Relaxed structures from a DFT study of an O vacancy near the interface of HfO2/SiO2 on Si(001)

They can include metastable forms and reference structures, such as a clean host or a free molecule. Learned potentials proposed many of the starting structures, and made any amorphous part.

A periodic cell (H4Hf33O129Si122, charge +2), relaxed in r2SCAN:
288
Lattice="10.8885 0 0 0 10.8885 0 1.0762 -0.3654 37.9438" pbc="T T T"
O 2.867 2.719 0.174
Si 4.035 3.855 0.245
O 8.357 8.139 0.235
Si 9.56 9.227 0.238
Si 1.91 7.101 0.332
Si 1.598 1.722 0.393
Si 7.242 6.982 0.449
Si 4.097 9.37 0.359
Si 7.531 1.794 0.511
Si 9.211 3.581 0.56
Si 2.843 0.04 1.6
Si 5.694 2.781 1.634
Si 2.989 5.479 1.649
Si 8.521 0.018 1.671
Si 0.259 8.168 1.66
Si 5.644 8.196 1.698
Si 0.107 2.762 1.845
Si 8.336 5.382 1.776
Si 4.288 1.377 2.943
Si 1.569 4.163 3.031
Si 9.784 6.78 3.013
Si 1.557 9.566 3.031
Si 7.054 9.573 2.992
Si 6.94 4.11 3.129
Si 4.327 6.808 3.06
Si 9.786 1.296 3.172
Si 5.652 0.027 4.362
Si 2.94 2.741 4.359
Si 8.356 2.712 4.436
Si 0.227 5.474 4.449
Si 2.935 8.191 4.391
Si 8.398 8.17 4.369
Si 0.257 -0.03 4.51
Si 5.633 5.474 4.496
Si 4.308 9.549 5.747
Si 1.613 1.39 5.782
Si 6.99 1.363 5.766
Si 4.26 4.086 5.778
Si 9.74 4.087 5.771
Si 1.58 6.843 5.771
Si 7.044 6.836 5.78
Si 9.738 9.499 5.786
Si 8.367 -0.002 7.12
Si 0.221 2.733 7.149
Si 5.642 2.732 7.134
Si 2.92 5.469 7.138
Si 5.668 8.192 7.145
Si 2.961 0.021 7.155
Si 8.388 5.452 7.157
Si 0.211 8.159 7.163
Si 4.319 1.383 8.516
Si 9.721 1.361 8.477
Si 1.568 4.12 8.495
Si 7.002 4.084 8.492
Si 4.301 6.811 8.49
Si 9.742 6.81 8.527
Si 1.577 9.531 8.489
Si 7.032 9.546 8.504
Si 11.062 -0.023 9.842
Si 5.695 0.027 9.879
Si 8.349 2.708 9.867
Si 2.959 2.784 9.851
Si 5.653 5.446 9.876
Si 11.098 5.448 9.893
Si 2.953 8.183 9.867
Si 8.371 8.175 9.892
Si 1.567 1.376 11.08
Si 9.686 4.089 11.199
Si 1.586 6.825 11.22
Si 6.993 6.816 11.233
Si 4.359 9.534 11.201
Si 7.027 1.359 11.295
Si 4.321 4.104 11.281
Si 9.709 9.536 11.273
Si 2.97 0.085 12.431
Si 11.064 2.655 12.456
Si 2.964 5.517 12.62
Si 8.342 5.457 12.607
Si 11.11 8.17 12.601
Si 8.329 -0.043 12.714
Si 5.679 2.729 12.683
Si 5.683 8.184 12.656
Si 1.528 4.049 13.721
Si 1.671 9.599 13.758
Si 9.787 1.318 13.933
Si 4.282 1.311 13.954
Si 7.013 4.117 14.05
Si 9.738 6.813 13.952
Si 4.246 6.925 14.056
Si 7.002 9.484 14.174
Si 2.619 2.528 15.097
Si 10.947 5.184 15.113
Si 0.556 0.176 15.198
Si 8.73 2.954 15.228
Si 5.839 5.766 15.348
Si 3.275 8.776 15.261
Si 5.101 10.409 15.278
Si 8.248 7.846 15.497
O 1.56 1.392 15.603
O 9.851 4.074 15.673
O 7.059 6.764 15.754
H 0.858 5.81 16.184
O 3.039 3.351 16.418
O 8.179 2.167 16.534
O 11.2 10.23 16.575
H 5.391 -0.045 16.672
O 5.082 5.433 16.737
O 2.481 8.643 16.705
O 8.913 8.103 16.964
Si 1.279 9.354 17.578
O 6.468 3.571 17.827
Si 7.839 2.725 18.032
Si 2.574 3.388 17.983
O 10.02 5.911 17.968
O 1.051 3.984 18.076
Si 5.305 4.654 18.142
Si 9.779 7.495 18.224
O 11.22 8.233 18.238
O 9.21 3.48 18.492
O 2.667 1.892 18.552
O 3.819 4.212 18.645
Si 10.486 4.503 18.666
O 1.967 10.268 18.705
O 7.39 1.533 18.988
O 5.955 5.57 19.294
Si 2.067 0.772 19.546
O 8.987 7.734 19.632
O 0.565 1.292 19.89
O 6.656 10.08 19.979
O 10.712 4.771 20.223
Si 7.518 0.553 20.265
O 9.123 0.287 20.395
Si 6.387 5.199 20.822
O 2.942 0.596 20.877
Si 10.376 1.05 21.051
O 7.829 4.534 21.069
Si 9.189 8.005 21.233
Hf 5.988 8.82 21.33
O 5.278 4.167 21.435
O 6.386 6.678 21.505
O 10.371 8.965 21.552
O 7.084 1.21 21.662
O 3.247 5.765 21.659
Hf 9.707 4.478 21.847
O 10.02 2.435 21.887
O 4.136 8.239 21.861
O 9.313 6.595 22.08
O 1.54 7.704 22.142
O 7.856 8.594 22.057
O 2.849 3.149 22.165
Si 3.883 4.375 22.196
O 11.014 0.289 22.332
Si 3.005 7.194 22.363
O 5.372 10.299 22.581
Hf 3.15 1.047 22.803
O 11.287 4.828 23.142
Hf 0.684 9.242 23.114
Hf 7.574 6.659 23.341
O 2.571 9.966 23.281
Hf 6.572 0.86 23.552
O 4.901 1.979 23.59
O 1.579 1.823 23.727
O 6.462 5.027 23.814
O 3.832 4.612 23.851
O 8.853 4.879 23.942
Hf 10.425 1.549 23.959
O 8.4 2 24.006
O 3.34 7.221 24.039
O 5.869 7.637 24.027
Hf 4.423 9.208 24.129
Hf 1.837 3.839 24.173
Hf 10.425 6.046 24.73
O 11.457 7.839 24.65
O 10.629 10.613 24.729
O 8.728 7.472 24.784
O 6.203 10.159 24.897
O 3.702 0.354 25.046
Hf 7.495 3.622 25.01
Hf 5.029 5.94 24.98
O 10.991 3.087 25.254
O 1.372 5.491 25.464
O 6.574 1.684 25.553
Hf 4.534 2.22 25.724
O 2.705 3.024 25.899
O 5.58 4.028 25.926
Hf 2.148 7.328 26.004
O 3.706 8.785 26.026
O 6.692 6.284 26.311
O 3.752 6.035 26.51
O 8.588 9.789 26.514
O 9.779 6.002 26.601
Hf 6.803 -0.236 26.763
Hf 8.285 7.606 26.776
Hf 10.506 10.434 26.782
O 1.442 0.79 26.852
O 7.986 3.768 26.903
O 1.268 9.133 26.857
Hf 3.006 10.489 26.893
O 9.913 1.468 27.027
Hf 0.927 2.729 27.152
O 4.674 0.904 27.35
O 6.495 8.813 27.55
Hf 6.495 4.928 27.88
O 9.963 7.962 28
O 1.924 6.908 28.064
O 7.253 1.143 28.192
O 10.378 3.923 28.203
O 2.231 3.796 28.327
Hf 8.863 2.505 28.37
O 4.89 3.672 28.442
Hf 3.361 5.481 28.494
O 8.011 6.183 28.538
Hf 9.943 5.868 28.727
O 5.212 6.389 28.846
O 2.762 9.719 28.848
O 10.606 10.348 28.868
Hf 0.825 8.529 28.954
Hf 5.582 1.892 29.191
O 0.912 1.881 29.359
O 7.28 3.479 29.398
Hf 5.77 8.323 29.38
O 5.398 10.475 29.635
O 3.723 1.512 29.914
O 11.045 6.959 30.101
Hf 2.348 2.976 30.206
O 9.257 1.887 30.273
O 2.89 5.121 30.392
O 7.389 8.198 30.361
Hf 3.601 10.355 30.496
Hf 10.886 0.503 30.577
O 9.515 4.664 30.739
O 4.409 8.465 30.884
O 0.93 9.381 30.865
O 5.84 2.51 31.236
Hf 7.909 3.253 31.378
O 1.93 0.879 31.618
O 1.047 3.701 31.666
Si 10.56 4.512 31.948
Si 7.705 8.432 31.924
O 3.493 3.404 32.1
O 7.06 4.934 32.087
Hf 11.155 7.882 32.089
O 2.402 7.209 32.231
O 9.169 7.899 32.232
O 9.873 0.101 32.281
O 7.435 9.984 32.271
Si 4.824 2.609 32.508
Hf 2.485 5.194 32.469
O 7.802 1.731 32.648
O 11.201 5.836 32.599
O 3.227 9.847 32.665
O 6.504 7.614 32.755
Si 8.391 0.258 32.898
O 4.254 1.138 32.916
Hf 4.052 7.957 32.941
Si 2.75 0.472 32.979
O 4.745 5.961 33.042
O 9.762 3.592 33.068
Si 6.402 5.967 33.106
O 5.446 3.317 33.849
O 11.309 8.698 33.901
O 1.953 0.729 34.332
O 2.271 5.333 34.438
O 8.226 0.044 34.527
O 7.308 5.887 34.479
Si 9.998 3.39 34.703
O 3.342 7.721 34.812
O 11.513 2.83 35.068
O 8.8 2.479 35.264
O 9.704 4.845 35.33
O 9.521 7.366 35.299
Si 11.067 7.975 35.315
Si 1.962 1.922 35.424
O 3.478 2.546 35.354
Si 5.106 2.792 35.353
Si 8.603 6.044 35.447
Si 2.189 6.673 35.353
Si 7.799 1.225 35.528
O 6.19 1.574 35.552
O 5.42 3.814 36.606
O 11.099 9.03 36.632
O 1.866 1.247 36.91
O 7.928 6.013 36.943
O 2.439 6.117 36.898
O 8.149 0.755 37.043
H 5.8 9.586 37.09
H 10.82 3.656 37.203
O 4.087 7.863 37.864

A periodic cell (H4Hf33O129Si122, charge +2), relaxed in r2SCAN:
288
Lattice="10.8885 0 0 0 10.8885 0 1.0762 -0.3654 37.9438" pbc="T T T"
O 2.796 2.738 0.08
O 8.243 8.102 0.136
Si 3.957 3.878 0.25
Si 1.544 1.734 0.396
Si 1.792 7.194 0.402
Si 9.342 9.279 0.372
Si 4.022 9.394 0.387
Si 7.13 6.96 0.516
Si 7.44 1.839 0.571
Si 9.12 3.598 0.598
Si 2.767 0.065 1.601
Si 5.59 2.818 1.635
Si 2.876 5.502 1.611
Si 8.365 0.061 1.749
Si 0.127 8.235 1.664
Si 5.548 8.206 1.716
Si 10.929 2.766 1.824
Si 8.254 5.397 1.809
Si 4.204 1.403 2.963
Si 1.479 4.181 3.036
Si 9.69 6.807 3.047
Si 1.474 9.604 3.047
Si 4.219 6.818 3.067
Si 6.933 9.578 3.054
Si 9.719 1.321 3.193
Si 6.85 4.123 3.153
Si 5.549 0.053 4.384
Si 8.277 2.73 4.435
Si 2.857 2.772 4.354
Si 0.154 5.502 4.444
Si 2.842 8.209 4.383
Si 8.312 8.193 4.39
Si 0.181 -0.001 4.522
Si 5.542 5.495 4.495
Si 1.542 1.42 5.794
Si 6.915 1.383 5.778
Si 4.179 4.104 5.789
Si 9.661 4.112 5.774
Si 1.502 6.866 5.782
Si 6.957 6.855 5.795
Si 9.662 9.524 5.802
Si 4.212 9.565 5.763
Si 8.294 0.024 7.118
Si 5.57 2.756 7.127
Si 11.035 2.763 7.139
Si 2.847 5.495 7.132
Si 5.589 8.219 7.141
Si 2.882 0.048 7.155
Si 8.314 5.476 7.151
Si 11.027 8.182 7.161
Si 4.254 1.404 8.518
Si 9.655 1.386 8.477
Si 1.5 4.145 8.495
Si 6.934 4.105 8.493
Si 4.229 6.832 8.493
Si 9.674 6.83 8.529
Si 1.505 9.554 8.495
Si 6.964 9.57 8.505
Si 10.996 0.004 9.828
Si 8.288 2.734 9.85
Si 2.898 2.811 9.832
Si 5.635 0.052 9.868
Si 5.591 5.472 9.859
Si 11.035 5.474 9.883
Si 2.89 8.207 9.854
Si 8.309 8.203 9.877
Si 1.51 1.403 11.068
Si 9.629 4.109 11.194
Si 1.527 6.85 11.218
Si 6.935 6.839 11.223
Si 4.299 9.557 11.197
Si 6.973 1.383 11.287
Si 4.263 4.129 11.27
Si 9.65 9.562 11.267
Si 2.916 0.11 12.398
Si 11.013 2.681 12.427
Si 2.914 5.542 12.6
Si 8.291 5.488 12.575
Si 5.633 8.207 12.633
Si 11.059 8.205 12.581
Si 8.28 -0.012 12.699
Si 5.628 2.755 12.656
Si 1.484 4.063 13.704
Si 1.624 9.634 13.75
Si 4.234 1.331 13.925
Si 9.747 1.347 13.925
Si 9.689 6.841 13.932
Si 6.971 4.142 14.027
Si 4.21 6.936 14.047
Si 6.958 9.508 14.161
Si 2.587 2.543 15.057
Si 10.9 5.209 15.068
Si 0.523 0.215 15.173
Si 8.695 2.995 15.18
Si 3.239 8.79 15.214
Si 5.048 10.423 15.242
Si 5.815 5.787 15.31
Si 8.203 7.871 15.466
O 1.527 1.427 15.621
O 9.806 4.113 15.681
O 7.019 6.793 15.766
H 0.808 5.838 16.145
O 3.048 3.368 16.384
O 8.153 2.211 16.509
H 5.315 -0.026 16.643
O 11.169 10.275 16.575
O 5.093 5.425 16.727
O 2.451 8.657 16.68
O 8.876 8.114 16.959
Si 1.256 9.376 17.53
Si 2.587 3.405 17.932
O 6.465 3.568 17.917
Si 7.852 2.738 18.005
O 10.014 5.93 17.983
O 1.06 3.99 18.058
Si 5.299 4.667 18.125
Si 9.765 7.52 18.186
O 11.197 8.269 18.234
O 2.69 1.911 18.525
O 9.218 3.486 18.506
O 3.814 4.227 18.641
Si 10.496 4.511 18.62
O 1.956 10.268 18.69
O 7.46 1.516 18.965
O 5.936 5.597 19.299
Si 2.081 0.783 19.483
O 8.998 7.744 19.638
O 0.59 1.322 19.871
O 6.702 10.078 19.976
Si 7.564 0.557 20.237
O 10.739 4.764 20.197
O 9.159 0.266 20.431
O 2.954 0.61 20.837
Si 6.403 5.195 20.795
Si 10.422 1.05 21.03
O 7.853 4.554 21.083
Si 9.217 7.997 21.223
Hf 6.032 8.798 21.284
O 5.319 4.15 21.44
O 6.395 6.66 21.522
O 7.112 1.222 21.636
O 10.381 8.963 21.596
O 3.291 5.767 21.672
Hf 9.746 4.479 21.796
O 10.059 2.427 21.893
O 4.187 8.242 21.934
O 9.357 6.59 22.09
O 7.872 8.568 22.058
O 2.871 3.16 22.163
Si 3.924 4.37 22.186
O 1.583 7.705 22.155
O 11.094 0.297 22.309
Si 3.043 7.188 22.381
O 5.435 10.274 22.562
Hf 3.169 1.042 22.737
O 11.322 4.825 23.135
Hf 0.727 9.249 23.107
Hf 7.604 6.627 23.319
O 2.622 9.977 23.281
Hf 6.611 0.851 23.505
O 4.925 1.949 23.564
O 1.631 1.821 23.73
O 6.498 4.996 23.839
Hf 10.472 1.556 23.916
O 3.881 4.593 23.852
O 8.445 1.986 24.006
O 8.891 4.868 23.957
Hf 1.879 3.836 24.147
O 3.367 7.2 24.062
O 5.91 7.599 24.066
Hf 4.478 9.189 24.106
Hf 10.468 6.043 24.702
O 11.494 7.847 24.661
O 10.678 10.621 24.718
O 8.76 7.453 24.777
O 6.266 10.142 24.876
Hf 7.551 3.607 25.008
Hf 5.07 5.919 24.987
O 3.761 0.331 25.075
O 11.032 3.08 25.243
O 6.611 1.671 25.532
O 1.408 5.488 25.459
Hf 4.572 2.204 25.679
O 2.749 3.025 25.893
O 5.628 4.01 25.966
Hf 2.181 7.327 25.996
O 3.748 8.773 26.029
O 6.738 6.28 26.342
O 3.788 6.028 26.522
O 8.67 9.766 26.514
O 9.826 6.003 26.599
Hf 6.892 -0.231 26.713
Hf 8.35 7.579 26.755
Hf 10.584 10.44 26.755
O 1.506 0.786 26.854
O 8.038 3.752 26.915
O 1.318 9.126 26.879
Hf 3.079 10.485 26.889
O 9.976 1.462 27.031
Hf 0.982 2.729 27.112
O 4.728 0.928 27.356
O 6.562 8.831 27.546
Hf 6.55 4.916 27.886
O 1.952 6.896 28.081
O 10.018 7.923 28.05
O 7.314 1.135 28.175
O 10.435 3.913 28.198
O 2.273 3.808 28.321
Hf 8.924 2.496 28.363
O 4.932 3.709 28.509
Hf 3.423 5.491 28.475
O 8.07 6.156 28.562
Hf 9.999 5.851 28.725
O 5.264 6.419 28.858
O 2.798 9.725 28.878
O 10.667 10.331 28.874
Hf 0.869 8.519 28.967
Hf 5.646 1.89 29.166
O 0.961 1.858 29.36
O 7.339 3.451 29.404
Hf 5.877 8.336 29.358
O 5.464 10.472 29.65
O 3.778 1.502 29.886
Hf 2.399 2.955 30.162
O 11.092 6.937 30.169
O 9.313 1.856 30.282
O 2.905 5.162 30.392
O 7.483 8.219 30.388
Hf 3.657 10.385 30.489
Hf 10.93 0.482 30.572
O 9.595 4.636 30.749
O 4.474 8.462 30.858
O 0.943 9.33 30.914
O 5.909 2.462 31.234
Hf 7.975 3.213 31.376
O 1.994 0.821 31.583
O 1.118 3.637 31.66
O 3.563 3.38 32.03
Si 10.638 4.451 31.954
Si 7.772 8.407 31.959
O 7.125 4.909 32.056
Hf 11.22 7.787 32.079
O 9.933 0.05 32.305
O 2.453 7.22 32.307
O 9.239 7.887 32.317
Hf 2.58 5.171 32.39
O 7.489 9.939 32.376
Si 4.876 2.578 32.489
O 11.329 5.753 32.623
O 7.859 1.7 32.655
O 6.545 7.557 32.737
O 3.262 9.818 32.702
Hf 4.178 7.978 32.81
Si 8.46 0.244 32.935
O 4.286 1.11 32.886
O 4.747 5.928 32.882
Si 2.779 0.46 32.979
O 9.801 3.587 33.078
Si 6.393 5.898 33.052
O 5.455 3.314 33.828
O 11.349 8.349 34.14
O 1.913 0.762 34.278
O 2.573 5.242 34.459
O 7.122 5.78 34.511
O 8.361 0.075 34.576
Si 10 3.465 34.734
O 3.725 7.681 34.842
O 11.53 2.914 35.057
O 3.482 2.517 35.282
O 8.79 2.561 35.271
Si 5.111 2.784 35.348
O 9.645 4.978 35.252
O 9.059 7.499 35.279
Si 10.367 8.384 35.346
Si 1.952 1.936 35.417
Si 2.906 6.457 35.38
O 6.223 1.581 35.504
Si 8.386 5.994 35.498
Si 7.838 1.265 35.56
O 5.369 3.832 36.575
O 10.776 9.177 36.654
O 2.291 6.334 36.833
O 1.831 1.241 36.87
O 7.804 5.936 36.994
O 8.166 0.789 37.053
H 5.723 9.591 37.101
H 10.652 3.645 37.196
O 4.003 7.888 37.836

A periodic cell (H4Hf33O129Si122, charge +1, net moment 1 μB), relaxed in r2SCAN:
288
Lattice="10.8885 0 0 0 10.8885 0 1.0762 -0.3654 37.9438" pbc="T T T"
O 2.796 2.731 0.072
Si 3.938 3.894 0.243
O 8.219 8.144 0.186
Si 1.699 7.25 0.252
Si 9.376 9.274 0.348
Si 1.537 1.735 0.384
Si 3.993 9.398 0.355
Si 7.136 6.97 0.504
Si 7.429 1.854 0.575
Si 9.107 3.612 0.592
Si 2.804 5.545 1.507
Si 2.755 0.067 1.595
Si 5.575 2.837 1.634
Si 8.369 0.062 1.718
Si 0.127 8.242 1.678
Si 5.522 8.205 1.682
Si 10.915 2.771 1.809
Si 8.25 5.411 1.812
Si 4.191 1.413 2.951
Si 1.466 4.208 2.991
Si 4.165 6.824 3.008
Si 9.687 6.819 3.046
Si 1.458 9.617 3.048
Si 6.916 9.587 3.017
Si 6.836 4.14 3.147
Si 9.695 1.331 3.177
Si 2.838 2.793 4.325
Si 5.539 0.056 4.364
Si 8.261 2.742 4.426
Si 0.143 5.503 4.432
Si 2.828 8.218 4.367
Si 8.29 8.205 4.368
Si 0.161 0.016 4.512
Si 5.501 5.515 4.458
Si 4.2 9.572 5.747
Si 1.524 1.44 5.775
Si 6.899 1.389 5.763
Si 4.161 4.117 5.768
Si 9.648 4.121 5.764
Si 1.489 6.873 5.768
Si 6.928 6.867 5.767
Si 9.642 9.534 5.785
Si 8.278 0.033 7.107
Si 2.866 0.06 7.133
Si 5.553 2.765 7.109
Si 11.02 2.774 7.132
Si 2.833 5.504 7.12
Si 8.29 5.488 7.127
Si 5.573 8.229 7.129
Si 11.009 8.19 7.144
Si 4.238 1.413 8.503
Si 9.64 1.394 8.467
Si 6.919 4.113 8.477
Si 1.485 4.155 8.486
Si 4.215 6.84 8.482
Si 9.654 6.839 8.512
Si 1.49 9.564 8.478
Si 6.949 9.578 8.496
Si 10.982 0.011 9.818
Si 8.273 2.744 9.838
Si 2.883 2.818 9.822
Si 5.577 5.479 9.848
Si 2.874 8.217 9.842
Si 5.618 0.06 9.857
Si 11.017 5.484 9.871
Si 8.294 8.21 9.867
Si 1.495 1.409 11.06
Si 9.615 4.116 11.186
Si 6.922 6.844 11.215
Si 1.511 6.859 11.207
Si 4.284 9.564 11.188
Si 6.958 1.391 11.277
Si 4.249 4.136 11.261
Si 9.637 9.568 11.258
Si 2.9 0.116 12.391
Si 11 2.688 12.422
Si 5.614 2.762 12.649
Si 2.899 5.549 12.592
Si 8.277 5.493 12.57
Si 5.619 8.212 12.627
Si 11.044 8.212 12.575
Si 8.266 -0.004 12.69
Si 1.473 4.069 13.702
Si 1.611 9.639 13.746
Si 4.22 1.336 13.918
Si 9.734 1.352 13.921
Si 9.677 6.845 13.928
Si 6.959 4.145 14.025
Si 4.198 6.938 14.044
Si 6.948 9.512 14.155
Si 2.577 2.548 15.056
Si 10.886 5.213 15.065
Si 0.511 0.22 15.17
Si 8.682 2.997 15.181
Si 3.228 8.795 15.208
Si 5.037 10.429 15.233
Si 5.804 5.79 15.311
Si 8.194 7.875 15.465
O 1.514 1.434 15.618
O 9.792 4.117 15.679
O 7.006 6.799 15.765
H 0.792 5.841 16.145
O 3.041 3.365 16.388
O 8.146 2.213 16.515
H 5.301 -0.021 16.635
O 11.161 10.283 16.576
O 5.093 5.424 16.733
O 2.443 8.665 16.677
O 8.868 8.11 16.96
Si 1.249 9.384 17.53
Si 2.583 3.405 17.937
O 6.461 3.564 17.927
Si 7.85 2.736 18.013
O 10.012 5.932 17.994
O 1.056 3.992 18.062
Si 5.298 4.668 18.133
Si 9.76 7.522 18.191
O 11.19 8.275 18.231
O 2.684 1.913 18.537
O 9.217 3.487 18.507
O 3.811 4.228 18.643
Si 10.494 4.512 18.63
O 1.951 10.273 18.691
O 7.462 1.514 18.977
O 5.937 5.596 19.307
Si 2.08 0.781 19.497
O 8.997 7.75 19.643
O 0.589 1.315 19.888
O 6.698 10.079 19.991
O 10.739 4.759 20.206
Si 7.562 0.556 20.254
O 9.158 0.264 20.442
O 2.958 0.604 20.846
Si 6.413 5.195 20.802
Si 10.42 1.045 21.048
O 7.862 4.546 21.078
Si 9.222 7.996 21.231
Hf 6.037 8.797 21.306
O 5.328 4.151 21.448
O 6.411 6.66 21.527
O 10.396 8.952 21.599
O 7.114 1.218 21.654
O 3.299 5.763 21.681
Hf 9.75 4.474 21.812
O 10.064 2.424 21.907
O 4.192 8.236 21.933
O 9.356 6.586 22.091
O 7.883 8.573 22.071
O 2.889 3.153 22.173
Si 3.936 4.368 22.199
O 1.59 7.695 22.17
O 11.085 0.286 22.325
Si 3.052 7.183 22.394
O 5.439 10.271 22.584
Hf 3.185 1.033 22.751
O 11.332 4.819 23.141
Hf 0.733 9.242 23.122
Hf 7.613 6.628 23.337
O 2.627 9.969 23.287
Hf 6.624 0.842 23.532
O 4.938 1.942 23.58
O 1.64 1.809 23.728
O 6.507 4.998 23.845
Hf 10.481 1.546 23.94
O 3.89 4.593 23.862
O 8.456 1.978 24.015
O 8.901 4.865 23.96
O 3.379 7.199 24.073
O 5.917 7.6 24.073
Hf 4.48 9.188 24.129
Hf 1.889 3.825 24.158
Hf 10.482 6.038 24.713
O 11.508 7.84 24.675
O 10.69 10.609 24.731
O 8.775 7.451 24.786
O 6.274 10.134 24.903
Hf 7.556 3.601 25.017
Hf 5.078 5.916 25.005
O 3.771 0.316 25.082
O 11.051 3.07 25.251
O 6.625 1.666 25.543
O 1.423 5.48 25.464
Hf 4.587 2.189 25.697
O 2.766 3.01 25.891
O 5.637 4.004 25.966
Hf 2.193 7.311 26.024
O 3.758 8.762 26.046
O 6.752 6.273 26.343
O 3.801 6.025 26.544
O 8.677 9.763 26.526
O 9.846 6.002 26.606
Hf 6.886 -0.255 26.753
Hf 8.363 7.577 26.771
Hf 10.591 10.434 26.773
O 1.522 0.772 26.85
O 8.055 3.752 26.913
O 1.33 9.116 26.896
Hf 3.088 10.471 26.912
O 9.992 1.456 27.032
Hf 1.008 2.717 27.136
O 4.751 0.902 27.36
O 6.6 8.799 27.582
Hf 6.562 4.907 27.893
O 1.953 6.883 28.103
O 10.032 7.919 28.065
O 7.34 1.136 28.172
O 10.457 3.915 28.184
O 2.308 3.79 28.317
Hf 8.948 2.494 28.373
O 4.954 3.693 28.503
Hf 3.433 5.481 28.519
O 8.089 6.151 28.56
Hf 10.016 5.843 28.73
O 5.294 6.396 28.881
O 2.807 9.721 28.898
O 10.685 10.332 28.882
Hf 0.883 8.532 28.986
Hf 5.673 1.889 29.178
O 0.979 1.857 29.34
O 7.359 3.451 29.401
Hf 5.945 8.296 29.421
O 5.524 10.458 29.639
O 3.812 1.491 29.886
Hf 2.421 2.942 30.181
O 11.101 6.942 30.188
O 9.336 1.855 30.278
O 2.892 5.115 30.402
O 7.559 8.154 30.446
Hf 3.723 10.364 30.494
Hf 10.954 0.49 30.593
O 9.62 4.614 30.713
O 4.533 8.461 30.87
O 0.925 9.32 30.938
O 5.919 2.479 31.227
Hf 7.984 3.221 31.389
O 2.015 0.833 31.565
O 1.124 3.552 31.678
Si 10.657 4.392 31.922
Si 7.837 8.38 32.02
O 3.579 3.364 32.051
O 7.131 4.913 32.061
Hf 11.284 7.71 32.06
O 2.487 7.192 32.223
O 9.964 0.109 32.328
O 9.324 7.891 32.394
O 7.551 9.923 32.369
Si 4.901 2.571 32.497
Hf 2.606 5.14 32.48
O 11.341 5.704 32.55
O 7.848 1.688 32.624
O 3.27 9.819 32.635
O 6.596 7.549 32.787
O 4.32 1.094 32.871
Hf 4.182 7.954 32.881
Si 8.479 0.25 32.952
Si 2.805 0.454 32.956
O 9.781 3.569 33.047
O 4.776 5.925 32.953
Si 6.429 5.89 33.102
O 5.474 3.314 33.829
O 1.952 0.738 34.267
O 2.388 5.442 34.427
O 7.201 5.754 34.525
O 8.306 0.101 34.575
O 11.73 7.653 34.559
Si 9.996 3.448 34.714
O 3.476 7.835 34.736
O 11.518 2.868 35.02
O 9.702 4.955 35.237
Si 2.241 6.869 35.165
O 3.467 2.55 35.254
O 8.766 2.57 35.251
O 9.158 7.482 35.303
Si 10.442 8.484 35.261
Si 1.954 1.925 35.397
Si 5.1 2.802 35.352
O 6.19 1.582 35.51
Si 8.479 6.016 35.501
Si 7.807 1.283 35.563
O 5.377 3.83 36.581
O 2.042 6.596 36.747
O 10.888 9.119 36.696
O 1.84 1.239 36.852
O 7.869 5.915 36.992
O 8.141 0.82 37.057
H 5.708 9.63 37.094
H 10.638 3.66 37.19
O 3.967 7.923 37.785
